Relaxed structures from a DFT study of a vacancy of B next to a vacancy of N in BN (F-43m)

They can include metastable forms and reference structures, such as a clean host or a free molecule. Learned potentials proposed many of the starting structures, and made any amorphous part.

A periodic cell (127 B and 127 N atoms), relaxed in r2SCAN:
254
Lattice="-7.2192 7.2192 7.2192 7.2192 -7.2192 7.2192 7.2192 7.2192 -7.2192" pbc="T T T"
B 7.014 5.235 -5.235
N 4.51 4.511 -4.511
N 8.114 4.531 -4.531
N 6.332 6.312 -4.522
N 4.494 8.122 -4.495
B 7.193 3.578 -3.578
B 5.385 5.401 -3.587
N 4.512 2.707 -2.706
N 8.117 2.707 -2.707
N 6.312 4.506 -2.701
N 4.513 6.317 -2.708
N 2.703 8.12 -2.704
B 3.595 1.806 -1.806
B 7.213 1.797 -1.797
B 10.843 1.795 -1.795
B 5.404 3.602 -1.794
B 9.025 3.608 -1.798
B 3.605 5.412 -1.805
B 7.218 5.411 -1.793
B 5.419 7.216 -1.809
B 3.616 9.014 -1.815
N 0.979 0.959 -0.958
N 4.501 0.895 -0.894
N 8.119 0.903 -0.903
N 11.735 0.897 -0.897
N 2.724 2.725 -0.903
N 6.311 2.703 -0.898
N 9.924 2.71 -0.904
N 4.514 4.515 -0.901
N 8.119 4.511 -0.901
N 2.707 6.317 -0.904
N 6.318 6.316 -0.903
N 0.903 8.122 -0.9
N 4.516 8.118 -0.907
N 2.712 9.92 -0.907
N 0.907 11.742 -0.886
B 3.612 -0.01 0.01
B 7.222 0 0
B 10.84 0.006 -0.006
B 1.755 1.79 -0.043
B 5.409 1.799 0.003
B 9.027 1.806 0.001
B 3.602 3.612 -0.008
B 7.216 3.608 0.006
B 1.799 5.409 -0.005
B 5.412 5.414 0.002
B 0 7.216 0
B 3.611 7.213 -0.002
B 1.808 9.012 -0.001
B 0.009 10.826 0.01
N 4.515 -0.905 0.905
N 8.121 -0.899 0.9
N 11.731 -0.896 0.896
N 2.696 0.887 0.908
N 6.315 0.9 0.904
N 9.923 0.907 0.901
N 0.895 2.707 0.896
N 4.51 2.706 0.903
N 8.119 2.709 0.903
N 2.703 4.511 0.899
N 6.314 4.512 0.903
N 0.899 6.317 0.9
N 4.51 6.316 0.9
N -0.901 8.122 0.904
N 2.707 8.12 0.901
N 0.904 9.923 0.905
N -0.887 11.742 0.908
N -0.959 0.959 0.98
B 3.623 -1.795 1.795
B 7.226 -1.803 1.803
B 10.833 -1.789 1.789
B 5.426 0.001 1.808
B 9.029 0.005 1.8
B 12.648 0.043 1.756
B -0.044 1.79 1.756
B 3.631 1.834 1.819
B 7.22 1.806 1.805
B 10.831 1.811 1.803
B 1.788 3.605 1.789
B 5.414 3.613 1.807
B 9.02 3.616 1.808
B -0.006 5.409 1.8
B 3.603 5.411 1.802
B 7.214 5.419 1.81
B 1.802 7.212 1.803
B 5.412 7.218 1.809
B -0.001 9.012 1.808
B 3.611 9.017 1.806
B 1.794 10.815 1.795
B 1.983 0.205 1.984
N 4.503 -2.701 2.701
N 8.123 -2.7 2.7
N 2.688 -0.896 2.688
N 6.318 -0.9 2.708
N 9.927 -0.899 2.703
N 0.907 0.887 2.697
N 4.518 0.907 2.713
N 8.121 0.905 2.708
N -0.903 2.725 2.724
N 2.707 2.709 2.708
N 6.317 2.704 2.704
N 9.92 2.712 2.71
N 0.898 4.511 2.703
N 4.507 4.509 2.701
N 8.117 4.516 2.708
N -0.905 6.317 2.708
N 2.699 6.315 2.7
N 6.312 6.318 2.705
N -2.705 8.12 2.704
N 0.9 8.12 2.708
N 4.509 8.123 2.705
N -0.907 9.92 2.713
N 2.7 9.934 2.701
B 3.612 -3.612 3.612
B 7.227 -3.61 3.61
B 10.819 -3.611 3.612
B 1.794 -1.795 3.624
B 5.42 -1.806 3.612
B 9.026 -1.801 3.604
B 0.009 -0.01 3.613
B 3.641 0.026 3.641
B 7.224 0.002 3.612
B 10.826 0.008 3.603
B -1.807 1.806 3.596
B 1.818 1.834 3.632
B 5.424 1.815 3.617
B 9.025 1.805 3.606
B -0.008 3.612 3.603
B 3.611 3.619 3.612
B 7.211 3.617 3.607
B -1.805 5.412 3.606
B 1.801 5.411 3.604
B 5.408 5.416 3.613
B -0.003 7.213 3.612
B 3.609 7.211 3.61
B -1.815 9.014 3.617
B 1.806 9.017 3.611
N 4.511 -4.512 4.512
N 8.126 -4.494 4.494
N 2.7 -2.701 4.504
N 6.315 -2.705 4.51
N 9.929 -2.701 4.508
N 0.904 -0.905 4.516
N 4.511 -0.899 4.512
N 8.122 -0.9 4.511
N -0.895 0.895 4.502
N 2.712 0.907 4.519
N 6.32 0.908 4.517
N -2.707 2.707 4.513
N 0.902 2.706 4.511
N 4.512 2.707 4.513
N 8.121 2.708 4.514
N -4.512 4.511 4.51
N -0.902 4.515 4.515
N 2.7 4.509 4.508
N 6.316 4.495 4.495
N -2.709 6.317 4.514
N 0.899 6.316 4.511
N 4.493 6.312 4.494
N -4.496 8.122 4.495
N -0.908 8.118 4.517
N 2.705 8.123 4.51
B 5.424 -3.624 5.424
B 9.022 -3.612 5.409
B 3.611 -1.806 5.421
B 7.22 -1.808 5.413
B 1.808 0.001 5.426
B 5.422 0.005 5.422
B 9.024 -0.002 5.413
B 0.002 1.799 5.41
B 3.616 1.815 5.425
B 7.222 1.809 5.42
B -1.795 3.602 5.405
B 1.806 3.613 5.415
B 5.412 3.623 5.413
B 9.037 3.587 5.386
B -3.588 5.401 5.386
B 0.001 5.414 5.413
B 3.612 5.416 5.409
B 7.176 5.464 5.43
B -1.81 7.216 5.42
B 1.808 7.218 5.413
B 7.249 -5.451 5.451
B 5.451 7.189 5.451
N 6.321 -4.516 6.322
N 4.509 -2.705 6.316
N 8.12 -2.705 6.313
N 2.707 -0.9 6.319
N 6.316 -0.9 6.316
N 0.903 0.9 6.316
N 4.516 0.908 6.321
N -0.899 2.703 6.312
N 2.703 2.704 6.318
N 6.324 2.717 6.325
N -2.701 4.506 6.313
N 0.902 4.512 6.315
N 4.494 4.495 6.317
N 6.26 6.24 6.261
N -4.523 6.312 6.333
N -0.904 6.316 6.319
N 2.704 6.318 6.313
B -5.236 5.235 7.015
B 5.451 -5.451 7.25
B 3.609 -3.61 7.227
B 7.212 -3.622 7.213
B 1.802 -1.803 7.227
B 5.412 -1.808 7.221
B 0 0 7.223
B 3.611 0.002 7.225
B -1.798 1.797 7.214
B 1.804 1.806 7.221
B 5.419 1.809 7.222
B -3.579 3.578 7.194
B 0.005 3.608 7.217
B 3.606 3.617 7.212
B -1.794 5.411 7.219
B 1.809 5.419 7.214
B 5.429 5.464 7.176
N 4.493 -4.494 8.126
N 2.699 -2.7 8.123
N 6.312 -2.705 8.121
N 0.899 -0.899 8.122
N 4.51 -0.9 8.123
N -0.904 0.903 8.119
N 2.707 0.905 8.122
N -2.708 2.707 8.118
N 0.903 2.709 8.119
N 4.513 2.708 8.122
N -4.532 4.531 8.115
N -0.901 4.511 8.12
N 2.707 4.516 8.118
B 5.408 -3.612 9.023
B 3.603 -1.801 9.027
B 1.799 0.005 9.029
B 5.412 -0.002 9.024
B 0.001 1.806 9.028
B 3.605 1.805 9.026
B -1.799 3.608 9.026
B 1.807 3.616 9.021
B 5.385 3.587 9.038
N 4.507 -2.701 9.93
N 2.703 -0.899 9.927
N 0.901 0.907 9.924
N -0.904 2.71 9.925
N 2.71 2.712 9.92
B 3.611 -3.611 10.82
B 1.788 -1.789 10.833
B -0.007 0.006 10.841
B 3.602 0.008 10.826
B -1.796 1.795 10.844
B 1.803 1.811 10.832
N 0.895 -0.896 11.732
N -0.898 0.897 11.736
B 1.755 0.043 12.649

A periodic cell (127 B and 127 N atoms, charge -1, net moment 1 μB), relaxed in r2SCAN:
254
Lattice="-7.2192 7.2192 7.2192 7.2192 -7.2192 7.2192 7.2192 7.2192 -7.2192" pbc="T T T"
N 6.349 6.319 -4.543
N 4.507 8.124 -4.508
B 3.615 3.614 -3.615
B 5.426 5.415 -3.625
N 4.519 2.712 -2.712
N 8.122 2.706 -2.706
N 2.714 4.519 -2.713
N 6.322 4.515 -2.713
N 4.521 6.32 -2.717
N 2.706 8.124 -2.705
B 3.605 1.809 -1.806
B 7.218 1.804 -1.803
B 1.81 3.608 -1.809
B 5.416 3.612 -1.808
B 9.025 3.607 -1.802
B 3.615 5.415 -1.811
B 7.221 5.415 -1.807
B 1.805 7.22 -1.804
B 5.418 7.219 -1.811
B 3.608 9.026 -1.803
B 1.799 10.845 -1.789
N 4.508 0.901 -0.9
N 8.12 0.903 -0.901
N 11.726 0.903 -0.901
N 0.96 0.983 -0.948
N 2.727 2.726 -0.904
N 6.316 2.708 -0.903
N 9.924 2.708 -0.9
N 0.903 4.513 -0.904
N 4.519 4.518 -0.905
N 8.12 4.513 -0.902
N 2.71 6.317 -0.905
N 6.319 6.318 -0.904
N 0.903 8.122 -0.901
N 4.513 8.121 -0.904
N 2.706 9.93 -0.897
N 0.898 11.756 -0.865
B 3.597 -0.003 0.005
B 7.219 0 0
B 10.836 0.002 -0.002
B 1.777 1.784 -0.029
B 5.409 1.802 -0.001
B 9.024 1.806 0.003
B 3.61 3.61 -0.008
B 7.217 3.61 0.002
B 1.804 5.411 -0.003
B 5.415 5.415 -0.001
B -0.001 7.219 0
B 3.611 7.217 0
B 1.805 9.024 0.004
B 0.003 10.841 0.005
N 4.514 -0.907 0.907
N 8.122 -0.901 0.901
N 2.689 0.873 0.899
N 6.316 0.901 0.903
N 9.923 0.906 0.904
N 0.9 2.708 0.898
N 4.506 2.7 0.9
N 8.119 2.709 0.905
N 2.706 4.511 0.899
N 6.314 4.511 0.903
N 0.9 6.316 0.901
N 4.512 6.316 0.902
N -0.902 8.122 0.903
N 2.709 8.119 0.903
N 0.907 9.924 0.907
N -0.874 11.749 0.899
B 7.222 -1.804 1.804
B 1.818 -0.038 1.805
B 5.414 -0.003 1.805
B 9.026 0.004 1.805
B 12.651 -0.002 1.771
B 0.002 1.787 1.771
B 3.597 1.792 1.799
B 7.216 1.806 1.806
B 10.827 1.809 1.806
B 1.797 3.602 1.794
B 5.408 3.605 1.805
B 9.018 3.616 1.812
B -0.004 5.412 1.805
B 3.606 5.41 1.803
B 7.215 5.417 1.812
B -1.806 7.222 1.806
B 1.803 7.215 1.804
B 5.415 7.216 1.811
B 0.003 9.024 1.805
B 3.614 9.018 1.81
B -1.793 10.841 1.799
B 1.812 10.821 1.811
B 0.038 12.62 1.805
N 4.517 -2.712 2.712
N 8.124 -2.701 2.702
N 2.71 -0.915 2.707
N 6.318 -0.902 2.708
N 9.928 -0.899 2.705
N 0.9 0.87 2.676
N 4.509 0.897 2.705
N 8.12 0.906 2.71
N -0.906 2.712 2.711
N 2.701 2.698 2.7
N 6.314 2.703 2.706
N 9.921 2.713 2.714
N -2.713 4.517 2.714
N 0.898 4.51 2.705
N 4.506 4.505 2.702
N 8.117 4.516 2.714
N -0.906 6.317 2.71
N 2.701 6.314 2.702
N 6.314 6.315 2.71
N -2.704 8.124 2.706
N 0.902 8.12 2.708
N 4.513 8.118 2.709
N -0.897 9.929 2.705
N 2.711 9.921 2.712
N -2.698 11.737 2.7
N 0.914 11.728 2.707
B 3.616 -3.617 3.616
B 7.227 -3.61 3.61
B 1.811 -1.812 3.612
B 5.419 -1.808 3.613
B 9.028 -1.802 3.606
B 0.004 -0.005 3.593
B 3.612 -0.003 3.61
B 7.22 0.001 3.611
B 10.831 0.002 3.605
B -1.806 1.806 3.605
B 1.804 1.793 3.594
B 5.411 1.803 3.608
B 9.021 1.811 3.616
B -3.616 3.616 3.617
B -0.003 3.607 3.605
B 3.605 3.603 3.605
B 7.21 3.615 3.617
B -1.812 5.416 3.616
B 1.802 5.41 3.606
B 5.409 5.411 3.616
B -3.616 7.228 3.617
B -0.002 7.218 3.611
B 3.609 7.211 3.61
B -1.804 9.027 3.608
B 1.807 9.019 3.613
B 0.003 10.826 3.61
N 4.514 -4.515 4.516
N 8.127 -4.493 4.497
N 2.71 -2.711 4.515
N 6.319 -2.706 4.513
N 0.905 -0.905 4.508
N 4.513 -0.904 4.513
N 8.123 -0.901 4.512
N -0.9 0.899 4.504
N 2.704 0.896 4.506
N 6.316 0.903 4.513
N -2.71 2.71 4.515
N 0.899 2.697 4.502
N 4.506 2.7 4.508
N 8.119 2.715 4.522
N -4.52 4.52 4.524
N -0.906 4.512 4.514
N 2.699 4.504 4.506
N 6.311 4.5 4.506
N -2.715 6.319 4.522
N 0.9 6.315 4.512
N 4.492 6.311 4.497
N -4.5 8.127 4.506
N -0.904 8.122 4.513
N 2.705 8.119 4.513
B 7.243 -5.438 5.445
B 5.421 -3.616 5.419
B 3.611 -1.807 5.418
B 7.221 -1.807 5.415
B 1.803 -0.003 5.412
B 5.415 0.001 5.416
B -0.001 1.801 5.409
B 3.607 1.803 5.411
B 7.218 1.81 5.419
B -1.808 3.611 5.416
B 1.803 3.603 5.408
B 5.409 3.613 5.413
B -3.626 5.42 5.43
B -0.001 5.413 5.415
B 3.611 5.409 5.41
B -1.811 7.22 5.419
B 1.807 7.217 5.415
B 5.438 7.195 5.445
B 3.615 9.017 5.419
B 7.189 5.459 5.46
B -5.46 7.249 5.46
N 6.315 -4.507 6.318
N 4.51 -2.705 6.319
N 2.706 -0.902 6.317
N 6.316 -0.902 6.318
N 0.901 0.9 6.315
N 4.511 0.903 6.316
N -0.903 2.705 6.315
N 2.701 2.699 6.314
N 6.318 2.71 6.319
N -2.711 4.513 6.322
N 0.901 4.509 6.314
N 4.493 4.492 6.315
N -0.903 6.316 6.318
N 2.705 6.315 6.315
N 6.236 6.258 6.272
N -4.537 6.321 6.354
B 5.423 -5.423 7.21
B 3.605 -3.606 7.222
B 7.217 -3.617 7.217
B 1.802 -1.802 7.223
B 5.412 -1.805 7.222
B 0 0 7.22
B 3.608 0.002 7.221
B -1.803 1.802 7.22
B 1.803 1.803 7.218
B 5.417 1.81 7.219
B -3.607 3.607 7.223
B 0.001 3.608 7.219
B 3.609 3.609 7.212
B -1.805 5.414 7.223
B 1.808 5.415 7.216
B 5.435 5.441 7.19
B -5.407 5.407 7.26
N 4.498 -4.498 8.126
N 2.701 -2.702 8.125
N 6.313 -2.705 8.123
N 0.9 -0.901 8.124
N 4.509 -0.9 8.124
N -0.902 0.901 8.122
N 2.708 0.905 8.122
N -2.705 2.704 8.124
N 0.903 2.707 8.121
N 4.518 2.712 8.119
N -4.509 4.508 8.135
N -0.901 4.51 8.122
N 2.707 4.513 8.118
N 4.51 6.319 8.117
N 6.236 -6.237 8.18
B 5.409 -3.608 9.025
B 3.603 -1.8 9.031
B 1.802 0.004 9.031
B 0.002 1.803 9.03
B 3.614 1.81 9.024
B -1.799 3.604 9.029
B 1.809 3.613 9.022
B -3.602 5.406 9.03
B 3.617 5.421 9.013
N 2.702 -0.898 9.933
N 0.903 0.905 9.929
N -0.9 2.706 9.928
N 2.714 2.713 9.921
B 1.79 -1.79 10.848
B -0.003 0.002 10.848
B -1.795 1.794 10.843
B 1.808 1.81 10.835
N 0.892 -0.893 11.747
N -0.899 0.899 11.738
